Relaxed point defects in Ba4HfN4 (P-1)

Each is one defect in a periodic cell, named by the atoms that it adds and removes. Nearby atoms may have rearranged, and its site needn't be the most stable one. Unless it was free, the lattice is the bulk crystal's, which may come from another functional.

N in place of one Ba atom (Ba23Hf6N25, charge -1, atomic moments summing to 1.3 μB), loosely relaxed in r2SCAN:
54
Lattice="-1.5794 6.6244 8.5406 -9.1518 -6.9457 0.049 0.5249 -5.5916 10.319" pbc="T T T"
N -4.762 -3.078 3.409
N -0.492 -0.115 3.434
Ba -7 -5.427 3.582
Ba -2.456 -1.749 4.355
Ba -1.621 1.876 4.916
N -3.835 0.305 5.404
Ba -3.927 -4.553 5.569
Ba -6.009 -1.471 5.61
N -8.413 -3.817 5.76
N -6.072 -6.184 6.076
Ba -8.61 -7.899 6.174
N -1.379 -3.479 6.244
Hf -4.743 1.782 6.519
N -3.255 3.17 6.957
Hf -7.112 -4.712 7.096
Ba -10.052 -1.959 7.344
Hf -0.103 -4.155 7.711
N -5.69 -3.345 7.673
N -7.891 -9.595 8.209
N -5.699 0.955 8.17
Ba -5.545 -7.698 8.36
Ba -1.538 1.832 8.627
N -8.001 -5.747 8.653
Ba -3.266 -3.32 8.895
N -1.108 -5.057 9.295
Ba -6.319 -1.423 9.382
N -9.055 -0.836 9.673
N -2.344 -0.864 9.81
Ba -8.654 -7.889 10.068
Ba -4.643 1.876 10.439
N -2.3 3.604 10.474
Ba -2.086 -7.216 10.566
N -2.049 0.101 10.64
Ba -6.574 -4.783 10.742
N -4.752 -6.804 10.759
Hf -10.085 -1.914 11.14
N -4.658 -2.72 11.249
Ba -0.14 -4.114 11.587
Hf -3.291 -1.346 11.842
N -7.049 -9.17 11.898
Hf -5.563 -7.796 12.364
N -9.001 -2.746 12.702
N -4.425 0.108 12.662
Ba -1.599 1.955 12.722
Ba -4.057 -4.59 13.243
Ba -6.486 -1.582 13.222
N -6.535 -6.271 13.342
N -2.12 -2.18 13.266
Ba -8.688 -7.919 13.957
Ba -7.742 -4.282 14.686
Ba -3.351 -0.637 15.281
N -9.703 -5.968 15.48
N -5.458 -2.817 15.483
Ba -7.752 -4.227 18.538

N in place of one Ba atom (Ba23Hf6N25, charge -3), loosely relaxed in r2SCAN:
54
Lattice="-1.5794 6.6244 8.5406 -9.1518 -6.9457 0.049 0.5249 -5.5916 10.319" pbc="T T T"
N -4.727 -3.093 3.396
N -0.539 -0.063 3.411
Ba -7.029 -5.449 3.603
Ba -2.47 -1.761 4.354
Ba -1.611 1.88 4.996
N -3.849 0.272 5.426
Ba -3.912 -4.536 5.618
N -8.355 -3.831 5.64
Ba -6.085 -1.45 5.591
N -6.043 -6.165 6.099
Ba -8.668 -7.931 6.199
N -1.373 -3.413 6.305
Hf -4.772 1.761 6.507
N -3.309 3.145 6.981
Hf -7.123 -4.692 7.062
Ba -10.089 -2.022 7.38
N -5.742 -3.281 7.638
Hf -0.08 -4.174 7.714
N -5.733 0.926 8.142
N -7.85 -9.621 8.154
Ba -5.591 -7.751 8.294
N -8.038 -5.687 8.617
Ba -1.602 1.619 8.745
Ba -3.136 -3.004 8.817
N -1.092 -5.067 9.293
Ba -6.312 -1.44 9.395
N -9.063 -0.867 9.634
N -2.163 -0.933 9.964
Ba -8.64 -7.82 10.114
Ba -4.59 1.796 10.447
N -2.341 3.661 10.468
Ba -2.121 -7.225 10.562
N -4.796 -6.923 10.7
Ba -6.445 -4.812 10.672
N -1.847 0.143 10.898
Hf -10.125 -1.867 11.123
N -4.638 -2.705 11.245
Ba -0.231 -4.037 11.581
Hf -3.205 -1.301 11.846
N -7.052 -9.221 11.962
Hf -5.56 -7.837 12.367
N -9.019 -2.648 12.698
N -4.414 0.145 12.705
Ba -1.673 1.992 12.657
Ba -4.03 -4.535 13.246
Ba -6.443 -1.575 13.184
N -6.526 -6.268 13.277
N -2.152 -2.266 13.327
Ba -8.756 -7.901 13.861
Ba -7.785 -4.276 14.592
Ba -3.349 -0.664 15.279
N -5.469 -2.863 15.437
N -9.699 -6.006 15.478
Ba -7.797 -4.244 18.55

N in place of one Ba atom (Ba23Hf6N25, charge -5), loosely relaxed in r2SCAN:
54
Lattice="-1.5794 6.6244 8.5406 -9.1518 -6.9457 0.049 0.5249 -5.5916 10.319" pbc="T T T"
N -4.867 -2.942 3.471
Ba -6.938 -5.278 3.555
N -0.57 -0.236 3.648
Ba -2.59 -1.695 4.723
Ba -1.565 1.905 5.013
Ba -6.279 -1.523 5.438
N -8.242 -3.91 5.481
N -3.983 0.275 5.536
Ba -3.998 -4.634 5.629
N -6.143 -6.26 6.135
Ba -8.472 -7.833 6.163
Hf -4.783 1.928 6.455
N -1.614 -3.83 6.557
N -3.185 3.199 6.871
Hf -7.177 -4.725 7.033
N -5.719 -3.367 7.521
Ba -9.958 -2.128 7.503
Hf -0.045 -4.283 7.814
N -7.817 -9.693 8.059
N -5.768 1.405 8.176
Ba -5.545 -7.767 8.395
N -8.312 -5.656 8.519
Ba -1.855 1.419 8.876
Ba -3.287 -3.777 9.097
Ba -5.397 -1.19 9.062
N -0.861 -5.063 9.548
N -2.733 -1.246 9.543
N -9.142 -0.738 9.834
Ba -8.969 -7.939 9.891
N -2.335 3.636 10.383
Ba -2.011 -7.255 10.487
Ba -4.811 2.131 10.518
N -4.669 -6.653 10.711
Ba -6.818 -4.672 10.73
Hf -10.138 -1.908 11.207
N -4.78 -2.781 11.307
Hf -2.981 -1.201 11.623
N -6.997 -9.076 11.749
Ba -0.101 -4.065 11.781
N -1.259 0.005 11.757
Hf -5.554 -7.674 12.272
N -4.35 0.258 12.351
N -8.949 -2.743 12.686
Ba -1.853 2.156 12.751
Ba -6.367 -1.514 12.951
Ba -3.961 -4.498 13.102
N -6.544 -6.194 13.23
N -2.139 -2.496 13.216
Ba -8.82 -7.748 13.663
Ba -7.729 -4.217 14.624
Ba -3.201 -0.709 15.019
N -5.438 -2.653 15.389
N -9.616 -6.113 15.648
Ba -7.826 -4.321 18.556

N in place of one Ba atom (Ba23Hf6N25, charge -2, atomic moments summing to 0.6 μB), loosely relaxed in r2SCAN:
54
Lattice="-1.5794 6.6244 8.5406 -9.1518 -6.9457 0.049 0.5249 -5.5916 10.319" pbc="T T T"
N -4.765 -3.078 3.419
N -0.515 -0.107 3.422
Ba -6.986 -5.429 3.586
Ba -2.47 -1.751 4.354
Ba -1.616 1.872 4.938
N -3.831 0.297 5.416
Ba -3.914 -4.552 5.601
Ba -6.047 -1.467 5.605
N -8.379 -3.813 5.695
N -6.066 -6.174 6.087
Ba -8.63 -7.914 6.176
N -1.358 -3.464 6.24
Hf -4.75 1.774 6.521
N -3.273 3.165 6.961
Hf -7.117 -4.696 7.077
Ba -10.052 -2.014 7.363
Hf -0.097 -4.163 7.708
N -5.715 -3.313 7.662
N -7.877 -9.605 8.187
N -5.697 0.93 8.167
Ba -5.565 -7.707 8.329
N -8.025 -5.717 8.627
Ba -1.582 1.679 8.669
Ba -3.209 -3.147 8.874
N -1.122 -5.032 9.298
Ba -6.33 -1.429 9.4
N -9.08 -0.835 9.649
N -2.258 -0.894 9.903
Ba -8.64 -7.854 10.064
Ba -4.634 1.861 10.454
N -2.321 3.613 10.473
Ba -2.094 -7.215 10.555
N -4.765 -6.857 10.737
Ba -6.516 -4.792 10.71
N -1.95 0.097 10.793
Hf -10.105 -1.905 11.123
N -4.663 -2.726 11.247
Ba -0.155 -4.09 11.586
Hf -3.261 -1.314 11.844
N -7.052 -9.189 11.915
Hf -5.566 -7.81 12.366
N -9.001 -2.707 12.688
N -4.459 0.138 12.651
Ba -1.605 1.962 12.695
Ba -4.024 -4.568 13.225
Ba -6.459 -1.583 13.208
N -6.542 -6.267 13.309
N -2.154 -2.201 13.314
Ba -8.719 -7.911 13.919
Ba -7.755 -4.278 14.647
Ba -3.364 -0.649 15.28
N -9.696 -5.989 15.498
N -5.474 -2.838 15.485
Ba -7.758 -4.232 18.538

N in place of one Ba atom (Ba23Hf6N25, charge -4, atomic moments summing to 0.7 μB), relaxed in r2SCAN:
54
Lattice="-1.5794 6.6244 8.5406 -9.1518 -6.9457 0.049 0.5249 -5.5916 10.319" pbc="T T T"
N -4.862 -2.899 3.433
Ba -6.944 -5.285 3.531
N -0.59 -0.192 3.616
Ba -2.571 -1.693 4.689
Ba -1.556 1.939 5.047
Ba -6.301 -1.54 5.4
N -8.219 -3.868 5.455
Ba -3.997 -4.588 5.62
N -3.969 0.255 5.582
N -6.12 -6.253 6.105
Ba -8.499 -7.836 6.159
N -1.602 -3.765 6.526
Hf -4.774 1.901 6.505
N -3.196 3.197 6.898
Hf -7.157 -4.718 7.01
N -5.7 -3.376 7.538
Ba -9.989 -2.092 7.461
Hf -0.058 -4.284 7.784
N -7.815 -9.717 8.045
N -5.73 1.382 8.246
Ba -5.548 -7.758 8.376
N -8.255 -5.661 8.505
Ba -1.791 1.433 8.914
Ba -5.317 -1.182 8.993
Ba -3.271 -3.809 9.126
N -0.888 -5.127 9.491
N -2.594 -1.24 9.623
N -9.193 -0.737 9.8
Ba -8.84 -7.969 9.873
Ba -2.03 -7.298 10.542
N -2.356 3.616 10.47
Ba -4.773 2.083 10.59
N -4.69 -6.616 10.677
Ba -6.778 -4.645 10.684
Hf -10.161 -1.899 11.214
N -4.687 -2.747 11.306
N -1.359 0.043 11.494
N -6.993 -9.082 11.731
Ba -0.101 -4.103 11.724
Hf -3.086 -1.281 11.706
Hf -5.563 -7.658 12.238
N -4.382 0.203 12.469
N -8.988 -2.721 12.707
Ba -1.802 2.106 12.79
Ba -6.408 -1.541 12.99
N -6.581 -6.184 13.188
Ba -3.97 -4.506 13.189
N -2.181 -2.38 13.302
Ba -8.877 -7.757 13.599
Ba -7.739 -4.222 14.633
Ba -3.315 -0.677 15.134
N -5.445 -2.707 15.428
N -9.663 -6.107 15.55
Ba -7.79 -4.324 18.549

N in place of one Hf atom (Ba24Hf5N25, charge +1), loosely relaxed in r2SCAN:
54
Lattice="-1.5794 6.6244 8.5406 -9.1518 -6.9457 0.049 0.5249 -5.5916 10.319" pbc="T T T"
Ba -2.707 -1.862 0.397
N -4.849 -1.975 2.858
N -0.357 -0.081 3.62
Ba -7.079 -5.426 3.727
Ba -2.472 -1.712 4.101
Ba -1.59 1.944 4.956
Ba -6.061 -1.451 5.371
Ba -3.859 -4.49 5.587
N -8.24 -3.852 5.665
N -3.647 0.177 5.654
N -5.975 -6.135 6.119
Ba -8.55 -7.95 6.225
N -1.473 -3.308 6.368
Hf -4.696 1.712 6.58
Hf -7.011 -4.667 7.127
N -3.265 3.123 7.066
Ba -10.087 -1.811 7.412
N -5.544 -3.278 7.596
Hf -0.223 -4.156 7.794
Ba -3.258 -1.39 7.873
N -5.58 0.753 8.197
N -7.968 -9.682 8.445
Ba -5.712 -7.649 8.612
N -7.883 -5.741 8.702
Ba -1.43 1.934 8.753
N -1.178 -5.242 9.315
Ba -6.444 -1.494 9.41
Ba -3.889 -4.542 9.495
N -9.112 -0.726 9.736
Ba -8.795 -7.85 10.2
N -2.345 -0.2 10.163
Ba -4.489 1.636 10.426
N -2.311 3.712 10.562
Ba -7.026 -4.596 11.002
N -4.886 -6.384 11.126
N -4.61 -2.675 11.169
Hf -10.027 -1.875 11.223
Ba -0.216 -4.208 11.549
N -6.176 -8.371 11.67
Hf -3.151 -1.312 11.727
N -5.461 -7.205 12.24
N -8.85 -2.774 12.694
N -4.212 0.151 12.77
Ba -1.731 1.899 12.788
N -1.732 -2.18 12.978
N -6.455 -6.268 13.068
Ba -4.083 -4.631 13.279
Ba -6.309 -1.568 13.358
Ba -8.575 -7.892 13.914
Ba -7.77 -4.356 14.712
Ba -3.231 -0.657 15.326
N -9.893 -5.965 15.39
N -5.487 -3.022 15.537
Ba -7.589 -3.985 18.81

N in place of one Hf atom (Ba24Hf5N25, charge +3, atomic moments summing to 1.5 μB), loosely relaxed in r2SCAN:
54
Lattice="-1.5794 6.6244 8.5406 -9.1518 -6.9457 0.049 0.5249 -5.5916 10.319" pbc="T T T"
Ba -2.635 -1.851 0.342
N -4.979 -2.08 2.802
N -0.346 -0.092 3.636
Ba -7.104 -5.399 3.756
Ba -2.432 -1.699 4.1
Ba -1.582 1.943 4.998
Ba -3.867 -4.476 5.528
Ba -6.149 -1.405 5.606
N -3.673 0.18 5.593
N -8.224 -3.823 5.731
N -5.964 -6.136 6.135
Ba -8.538 -7.932 6.202
N -1.467 -3.288 6.323
Hf -4.713 1.698 6.558
N -3.278 3.09 7.086
Hf -6.975 -4.657 7.16
Ba -10.087 -1.799 7.409
N -5.508 -3.244 7.585
Hf -0.223 -4.135 7.769
Ba -3.217 -1.388 7.846
N -5.636 0.667 8.113
N -7.913 -9.687 8.384
Ba -5.674 -7.685 8.531
Ba -8.124 1.561 8.479
Ba -1.368 1.951 8.748
N -7.809 -5.723 8.757
N -1.182 -5.195 9.304
Ba -3.875 -4.545 9.474
Ba -6.433 -1.501 9.475
N -9.118 -0.684 9.712
N -2.305 -0.217 10.149
Ba -8.789 -7.862 10.166
Ba -4.425 1.586 10.335
N -2.303 3.74 10.518
Ba -7.03 -4.57 11.045
N -4.883 -6.495 11.228
N -4.58 -2.711 11.177
Hf -10.011 -1.862 11.197
Ba -0.245 -4.2 11.563
Hf -3.137 -1.323 11.72
N -6.336 -8.329 11.784
N -5.552 -7.229 12.296
N -8.8 -2.796 12.616
N -4.206 0.165 12.715
Ba -1.722 1.914 12.77
N -1.78 -2.187 13.041
N -6.443 -6.345 13.098
Ba -4.08 -4.557 13.317
Ba -6.302 -1.536 13.328
Ba -8.622 -7.882 13.979
Ba -7.802 -4.304 14.744
Ba -3.238 -0.66 15.287
N -9.897 -5.954 15.389
N -5.496 -3.017 15.518

N in place of one Hf atom (Ba24Hf5N25, charge -1), loosely relaxed in r2SCAN:
54
Lattice="-1.5794 6.6244 8.5406 -9.1518 -6.9457 0.049 0.5249 -5.5916 10.319" pbc="T T T"
Ba -2.516 -1.714 0.266
N -5.704 -2.412 2.621
N -5.014 -2.94 3.418
Ba -7.047 -5.439 3.587
N -0.363 -0.108 3.633
Ba -2.328 -1.741 4.214
Ba -1.512 2.027 4.914
N -3.668 0.265 5.498
Ba -3.865 -4.464 5.592
N -8.235 -3.814 5.747
Ba -6.224 -1.277 5.681
Ba -8.446 -7.787 6.223
N -5.876 -6.103 6.203
N -1.525 -3.179 6.352
Hf -4.644 1.782 6.517
N -3.137 3.082 7.072
Hf -6.955 -4.635 7.161
Ba -10.132 -1.8 7.25
N -5.546 -3.177 7.595
Hf -0.206 -4.06 7.724
Ba -3.295 -1.188 7.792
N -5.615 0.687 8.031
N -7.971 -9.576 8.333
Ba -5.544 -7.638 8.462
N -7.836 -5.725 8.712
Ba -1.261 2.031 8.842
N -1.007 -5.215 9.228
Ba -3.58 -4.203 9.303
Ba -6.479 -1.589 9.519
N -9.125 -0.971 9.602
N -2.368 -0.198 10.103
Ba -8.834 -7.95 10.159
Ba -4.426 1.665 10.285
N -4.416 -6.302 10.369
N -2.35 3.636 10.753
Ba -6.587 -5.016 11.033
Hf -10.038 -1.903 11.219
N -4.624 -2.665 11.295
Ba -0.445 -4.15 11.72
Hf -3.214 -1.235 11.728
N -7.617 -9.603 12.011
N -4.298 0.282 12.617
N -8.838 -2.648 12.707
Ba -1.599 1.846 12.778
N -1.954 -1.935 13.194
Ba -4.112 -4.57 13.316
Ba -6.333 -1.507 13.269
N -6.548 -5.921 13.618
Ba -8.418 -7.829 13.869
Ba -7.788 -4.071 14.8
Ba -3.277 -0.664 15.22
N -9.828 -5.796 15.349
N -5.249 -2.803 15.446
Ba -7.904 -4.213 18.67

N in place of one Hf atom (Ba24Hf5N25, charge -3), loosely relaxed in r2SCAN:
54
Lattice="-1.5794 6.6244 8.5406 -9.1518 -6.9457 0.049 0.5249 -5.5916 10.319" pbc="T T T"
Ba -2.59 -1.772 0.249
N -4.416 -2.59 3.075
N -5.236 -3.511 3.196
Ba -7.056 -5.484 3.603
N -0.337 -0.138 3.588
Ba -2.206 -1.765 4.258
Ba -1.601 2.021 4.802
Ba -6.009 -1.516 5.17
N -3.738 0.306 5.404
Ba -3.942 -4.491 5.532
N -8.398 -3.868 5.802
Ba -8.398 -7.736 6.242
N -5.952 -6.08 6.253
N -1.601 -3.339 6.383
Hf -4.682 1.842 6.47
N -3.111 3.108 6.957
Hf -7.034 -4.578 7.174
Ba -10.059 -1.846 7.261
N -5.628 -3.104 7.584
Ba -3.407 -1.134 7.721
Hf -0.238 -4.076 7.783
N -5.541 0.844 8.085
N -8.08 -9.521 8.393
Ba -5.601 -7.508 8.6
N -7.908 -5.659 8.738
Ba -1.395 1.943 8.77
N -1.029 -5.249 9.279
Ba -3.603 -4.132 9.282
Ba -6.41 -1.422 9.459
N -9.029 -0.968 9.626
N -2.432 -0.304 10.047
Ba -8.895 -7.919 10.234
N -4.399 -6.141 10.44
Ba -4.555 1.759 10.4
N -2.24 3.584 10.696
Ba -6.825 -4.709 11.007
Hf -9.976 -1.928 11.206
N -4.661 -2.69 11.349
Ba -0.462 -4.167 11.719
Hf -3.229 -1.247 11.731
N -7.629 -9.619 11.995
N -8.808 -2.638 12.743
N -4.269 0.261 12.673
Ba -1.596 1.812 12.844
Ba -4.218 -4.964 13.031
N -1.824 -1.808 13.117
Ba -6.283 -1.545 13.354
N -6.706 -5.774 13.467
Ba -8.361 -7.841 13.869
Ba -7.775 -4.034 14.927
Ba -3.239 -0.597 15.25
N -9.821 -5.783 15.42
N -5.391 -2.56 15.67
Ba -7.89 -4.159 18.692

N in place of one Hf atom (Ba24Hf5N25, charge -5), loosely relaxed in r2SCAN:
54
Lattice="-1.5794 6.6244 8.5406 -9.1518 -6.9457 0.049 0.5249 -5.5916 10.319" pbc="T T T"
N -4.786 -2.616 3.131
Ba -6.824 -5.201 3.597
N -0.226 -0.061 3.641
N -4.534 -3.538 4.096
Ba -2.424 -1.715 4.184
Ba -1.574 1.967 4.805
Ba -6.013 -1.755 5.398
N -3.759 0.259 5.501
N -8.236 -3.667 5.667
Ba -3.696 -4.749 6.01
Ba -8.482 -7.791 6.178
N -6.135 -6.14 6.21
N -1.368 -3.184 6.358
Hf -4.672 1.838 6.488
N -3.076 3.115 6.855
Hf -7.1 -4.589 7.123
Ba -9.994 -1.883 7.279
N -5.679 -3.146 7.7
Hf -0.133 -4.052 7.783
Ba -3.336 -1.124 7.783
N -5.373 0.962 8.228
N -7.921 -9.552 8.376
Ba -5.677 -7.553 8.489
N -8.165 -5.562 8.604
Ba -1.58 1.936 8.812
N -1.023 -5.221 9.242
Ba -3.588 -4.075 9.391
Ba -6.326 -1.253 9.449
N -8.956 -1.019 9.596
N -2.328 -0.317 10.102
N -4.387 -6.208 10.206
Ba -8.814 -7.836 10.26
Ba -2.109 -7.392 10.45
Ba -4.601 1.904 10.695
N -2.254 3.672 10.714
Ba -7.18 -4.249 10.771
Hf -9.966 -1.841 11.223
N -4.721 -2.561 11.259
Ba -0.489 -4.178 11.744
Hf -3.185 -1.258 11.748
N -7.663 -9.673 11.901
Ba -4.739 -5.756 12.695
N -8.764 -2.634 12.686
N -7.329 -5.758 12.783
N -4.151 0.196 12.782
Ba -1.464 1.953 12.82
N -1.803 -1.933 13.115
Ba -6.233 -1.554 13.381
Ba -8.462 -7.847 13.743
Ba -7.712 -4.186 14.801
Ba -3.06 -0.624 15.228
N -9.758 -5.821 15.436
N -5.508 -2.614 15.75
Ba -7.86 -4.139 18.672

N in place of one Hf atom (Ba24Hf5N25, charge +2, atomic moments summing to 0.7 μB), loosely relaxed in r2SCAN:
54
Lattice="-1.5794 6.6244 8.5406 -9.1518 -6.9457 0.049 0.5249 -5.5916 10.319" pbc="T T T"
Ba -2.685 -1.868 0.376
N -4.927 -2.081 2.841
N -0.355 -0.084 3.625
Ba -7.095 -5.43 3.752
Ba -2.444 -1.71 4.101
Ba -1.586 1.948 4.967
Ba -3.868 -4.474 5.548
Ba -6.116 -1.422 5.482
N -3.66 0.182 5.613
N -8.225 -3.846 5.697
N -5.959 -6.139 6.133
Ba -8.541 -7.946 6.214
N -1.466 -3.288 6.335
Hf -4.703 1.705 6.566
Hf -6.99 -4.668 7.146
N -3.277 3.113 7.073
Ba -10.096 -1.802 7.407
N -5.523 -3.27 7.599
Hf -0.23 -4.141 7.781
Ba -3.238 -1.393 7.86
N -5.601 0.707 8.155
N -7.955 -9.682 8.44
Ba -5.704 -7.675 8.546
N -7.851 -5.744 8.724
Ba -1.401 1.947 8.743
N -1.193 -5.221 9.302
Ba -6.436 -1.506 9.443
Ba -3.895 -4.55 9.492
N -9.118 -0.695 9.716
N -2.305 -0.212 10.15
Ba -8.788 -7.845 10.196
Ba -4.451 1.607 10.375
N -2.308 3.727 10.539
Ba -7.031 -4.582 11.02
N -4.925 -6.428 11.178
N -4.589 -2.691 11.183
Hf -10.022 -1.863 11.203
Ba -0.239 -4.202 11.547
Hf -3.135 -1.313 11.72
N -6.206 -8.37 11.788
N -5.498 -7.2 12.289
N -8.831 -2.768 12.656
N -4.204 0.163 12.737
Ba -1.721 1.906 12.779
N -1.747 -2.174 13.002
N -6.448 -6.266 13.11
Ba -4.085 -4.582 13.297
Ba -6.305 -1.554 13.336
Ba -8.587 -7.886 13.948
Ba -7.771 -4.35 14.696
Ba -3.231 -0.648 15.305
N -9.896 -5.95 15.391
N -5.498 -3.019 15.531
Ba -7.589 -4.022 18.788

N in place of one Hf atom (Ba24Hf5N25, charge -2, atomic moments summing to 0.6 μB), loosely relaxed in r2SCAN:
54
Lattice="-1.5794 6.6244 8.5406 -9.1518 -6.9457 0.049 0.5249 -5.5916 10.319" pbc="T T T"
Ba -2.581 -1.766 0.249
N -4.531 -2.531 2.999
N -5.325 -3.418 3.128
Ba -7.081 -5.537 3.605
N -0.343 -0.13 3.598
Ba -2.211 -1.745 4.274
Ba -1.595 2.043 4.801
N -3.753 0.258 5.407
Ba -3.935 -4.465 5.515
Ba -6.127 -1.314 5.47
N -8.35 -3.884 5.764
N -5.912 -6.08 6.238
Ba -8.385 -7.742 6.252
N -1.593 -3.346 6.363
Hf -4.665 1.816 6.477
N -3.1 3.069 6.991
Hf -7.003 -4.589 7.159
Ba -10.084 -1.844 7.251
N -5.622 -3.089 7.569
Hf -0.246 -4.081 7.777
Ba -3.343 -1.164 7.758
N -5.557 0.751 8.047
N -8.105 -9.521 8.402
Ba -5.594 -7.522 8.611
N -7.868 -5.674 8.719
Ba -1.328 1.971 8.785
N -1.044 -5.265 9.263
Ba -3.623 -4.177 9.287
Ba -6.435 -1.464 9.501
N -9.076 -0.978 9.607
N -2.427 -0.251 10.065
Ba -8.88 -7.918 10.241
Ba -4.466 1.705 10.329
N -4.414 -6.175 10.479
N -2.286 3.586 10.72
Ba -6.808 -4.727 11.016
Hf -10.004 -1.93 11.199
N -4.632 -2.686 11.326
Ba -0.459 -4.163 11.697
Hf -3.215 -1.241 11.73
N -7.598 -9.636 11.987
N -4.29 0.276 12.642
N -8.79 -2.616 12.705
Ba -1.591 1.791 12.842
Ba -4.229 -4.961 13.052
N -1.812 -1.767 13.13
Ba -6.26 -1.55 13.355
N -6.696 -5.754 13.502
Ba -8.314 -7.834 13.856
Ba -7.811 -3.995 14.881
Ba -3.251 -0.604 15.254
N -9.795 -5.777 15.43
N -5.367 -2.604 15.663
Ba -7.907 -4.186 18.656

N in place of one Hf atom (Ba24Hf5N25, charge -4, atomic moments summing to 0.6 μB), loosely relaxed in r2SCAN:
54
Lattice="-1.5794 6.6244 8.5406 -9.1518 -6.9457 0.049 0.5249 -5.5916 10.319" pbc="T T T"
N -5.206 -3.621 3.298
N -4.271 -2.688 3.311
Ba -7.047 -5.437 3.545
N -0.254 -0.083 3.565
Ba -2.15 -1.716 4.329
Ba -1.602 2.042 4.808
Ba -6.007 -1.608 5.13
N -3.761 0.342 5.401
Ba -3.945 -4.523 5.549
N -8.412 -3.779 5.791
Ba -8.39 -7.726 6.214
N -6.056 -6.1 6.237
N -1.535 -3.376 6.361
Hf -4.686 1.87 6.47
N -3.105 3.126 6.947
Hf -7.082 -4.565 7.161
Ba -10.032 -1.861 7.273
N -5.648 -3.112 7.598
Ba -3.457 -1.109 7.699
Hf -0.198 -4.088 7.779
N -5.502 0.879 8.102
N -8.031 -9.529 8.36
Ba -5.624 -7.509 8.588
N -7.984 -5.602 8.723
Ba -1.453 1.925 8.795
N -1.023 -5.252 9.266
Ba -3.573 -4.102 9.271
Ba -6.375 -1.386 9.461
N -8.96 -0.989 9.615
N -2.459 -0.367 10.03
Ba -8.933 -7.927 10.187
N -4.416 -6.116 10.373
Ba -4.593 1.795 10.47
Ba -2.105 -7.354 10.581
N -2.215 3.607 10.686
Ba -6.844 -4.674 10.983
Hf -9.951 -1.907 11.198
N -4.666 -2.716 11.375
Ba -0.527 -4.162 11.734
Hf -3.228 -1.27 11.745
N -7.744 -9.611 11.908
N -8.792 -2.647 12.733
N -4.251 0.223 12.698
Ba -1.609 1.855 12.848
Ba -4.229 -5.076 13
N -1.83 -1.83 13.136
N -6.69 -5.772 13.422
Ba -6.274 -1.557 13.365
Ba -8.366 -7.834 13.814
Ba -7.762 -4.063 14.907
Ba -3.209 -0.574 15.259
N -9.805 -5.808 15.404
N -5.444 -2.515 15.726
Ba -7.883 -4.143 18.709

Ba in place of one N atom (Ba25Hf6N23, charge +1), loosely relaxed in r2SCAN:
54
Lattice="-1.5794 6.6244 8.5406 -9.1518 -6.9457 0.049 0.5249 -5.5916 10.319" pbc="T T T"
Ba -2.286 -1.679 0.309
N -0.51 -0.134 3.564
Ba -6.922 -5.404 3.724
N -5.1 -3.131 3.744
Ba -2.57 -1.701 4.299
Ba -1.497 1.948 4.987
Ba -6.27 -1.563 5.615
N -3.606 0.339 5.58
Ba -3.975 -4.614 5.762
N -8.336 -3.709 5.927
Ba -8.478 -7.854 6.13
N -6.141 -6.194 6.222
Hf -4.652 1.815 6.544
N -1.511 -3.2 6.697
N -3.21 3.189 7.068
Hf -7.057 -4.651 7.241
Ba -9.939 -1.846 7.415
N -5.548 -3.292 7.64
Hf 0.115 -4.067 7.687
Ba -3.433 -1.067 7.882
N -7.565 -9.626 8.123
N -5.507 0.73 8.116
Ba -5.339 -7.83 8.22
Ba -8.144 1.346 8.32
Ba -1.431 1.885 8.706
N -7.833 -5.431 9.027
Ba -2.851 -3.955 9.113
N -0.544 -5.105 9.328
Ba -6.465 -1.701 9.553
N -9.064 -0.812 9.755
Ba -8.653 -7.999 9.935
N -2.118 -0.262 10.134
Ba -5.521 -5.021 10.316
Ba -4.629 1.775 10.41
N -2.181 3.568 10.563
N -4.417 -2.682 11.124
Hf -10.065 -1.856 11.225
Ba -8.471 -4.961 11.577
Ba -0.026 -4.076 11.736
Hf -3.062 -1.26 11.701
N -7.008 -9.175 11.932
Hf -5.534 -7.903 12.48
N -4.245 0.174 12.636
N -8.855 -2.62 12.714
Ba -2.237 2.013 12.954
N -6.459 -6.221 13.078
Ba -6.248 -1.554 13.125
N -1.889 -2.167 13.159
Ba -3.972 -4.342 13.381
Ba -8.667 -7.915 13.944
Ba -7.6 -4.205 14.675
N -9.791 -5.796 15.041
Ba -3.149 -0.656 15.303
N -5.268 -2.855 15.397

Ba in place of one N atom (Ba25Hf6N23, charge +3), relaxed in r2SCAN:
54
Lattice="-1.5794 6.6244 8.5406 -9.1518 -6.9457 0.049 0.5249 -5.5916 10.319" pbc="T T T"
Ba -2.213 -1.673 0.401
N -0.461 -0.129 3.548
Ba -6.892 -5.328 3.692
N -5.05 -2.999 3.687
Ba -2.516 -1.654 4.332
Ba -1.427 1.964 5.004
Ba -4.017 -4.513 5.647
Ba -6.261 -1.536 5.632
N -3.494 0.331 5.678
N -8.229 -3.745 5.87
Ba -8.412 -7.841 6.096
N -6.012 -6.211 6.279
Hf -4.628 1.785 6.587
N -1.62 -3.265 6.769
N -3.255 3.241 7.09
Hf -7 -4.66 7.264
Ba -9.934 -1.845 7.376
Hf 0.049 -4.068 7.725
N -5.513 -3.289 7.665
Ba -3.323 -1.163 7.96
N -7.591 -9.627 8.073
N -5.467 0.705 8.166
Ba -5.385 -7.904 8.258
Ba -8.129 1.311 8.274
Ba -1.472 1.832 8.569
N -7.857 -5.468 8.994
Ba -3.091 -4.231 9.069
N -0.617 -5.108 9.362
Ba -6.408 -1.588 9.551
N -9.07 -0.777 9.69
Ba -8.599 -8.017 9.911
N -1.992 -0.193 10.268
Ba -4.571 1.796 10.394
N -2.063 3.535 10.521
Ba -5.825 -4.868 10.651
N -4.274 -2.727 11.008
Hf -10.004 -1.839 11.184
Ba -8.898 -5.038 11.408
Ba -0.007 -4.075 11.699
Hf -3.043 -1.245 11.725
N -6.919 -9.159 11.88
Hf -5.508 -7.827 12.42
N -8.723 -2.65 12.595
N -4.317 0.16 12.57
N -6.51 -6.159 12.961
Ba -2.372 2.001 13.071
Ba -6.264 -1.52 13.216
N -1.984 -2.105 13.303
Ba -3.835 -4.308 13.459
Ba -8.686 -7.887 13.895
Ba -7.653 -4.268 14.606
N -9.887 -5.817 15.063
Ba -3.218 -0.693 15.305
N -5.283 -2.954 15.421
